Computed properties of PoAl2S4 (I4/m)

The starting structure is a guess, made by putting other elements into another crystal's structure, with its cell estimated from like compounds, by learned potentials and a fit to DFT's volumes.

Method
Structure relaxed by r2SCAN in our DFT code. Also run on that structure: the hybrid HSE06 (our DFT code). Relaxed separately: PBEsol (VASP) and rVV10+SOC (our DFT code).

Computing times, on virtual CPUs of a shared AMD EPYC server
Method | k-points | One run
r2SCAN (our DFT code) | 5×5×5 | 27 s on 1 CPU
PBEsol (VASP) | 5×5×5 | not given
rVV10+SOC (our DFT code) | 5×5×5 | 39 s on 2 CPUs
r2SCAN+D3(BJ) (our DFT code) | 5×5×5 | 28 s on 2 CPUs
TM (VASP) | 5×5×5 | not given
DD-RSH-CAM (VASP) | 3×3×3 | not given
HSE06 (our DFT code) | 3×3×3 | 44 s on 1 CPU
One run is the wall time to compute the 7-atom cell from scratch, at fixed geometry with those k-points, plus any analysis of its bands, orbitals and charges, which differs between methods. One run of DD-RSH-CAM (VASP) leaves out the run for its permittivity.

The formation energy's elemental references include the S8 molecule. Spin-orbit coupling splits the 6p bands of Po by 2 eV or more, so the gaps, masses and densities of states of a method without it are rough.

Properties
Property | r2SCAN | HSE06 | PBEsol | rVV10+SOC
Band gap (eV) | 2.00 | 2.55 | 1.56 | 1.62
Formation energy (eV/atom) | −0.939 | n/a | −0.780 | −0.950
Volume per atom (Å³) | 24.84 | n/a | 23.19 | 24.81
Mean static permittivity | 11.7 | n/a | 12.4 | n/a
Bulk modulus (GPa) | n/a | n/a | 22 | 24
Harmonic-mean hole mass (m_e) | 0.99 | n/a | 0.77 | n/a

In r2SCAN the gap is indirect; the valence edge is mainly Po p and S p.

Stability
At 0 K, r2SCAN finds no imaginary vibration at the zone centre.

Structure
The crystal is tetragonal (I4/m). Its primitive cell in POSCAR format:
PoAl2S4
1.0
-3.7864 3.7864 3.0325
3.7864 -3.7864 3.0325
3.7864 3.7864 -3.0325
Al S Po
2 4 1
Direct
0.75 0.25 0.5
0.25 0.75 0.5
0.1495 0.334 0.4835
0.8505 0.666 0.5165
0.666 0.1495 0.8156
0.334 0.8505 0.1844
0 0 0

Al has 4 S at 2.27 Å; Po has 4 S at 2.77 Å.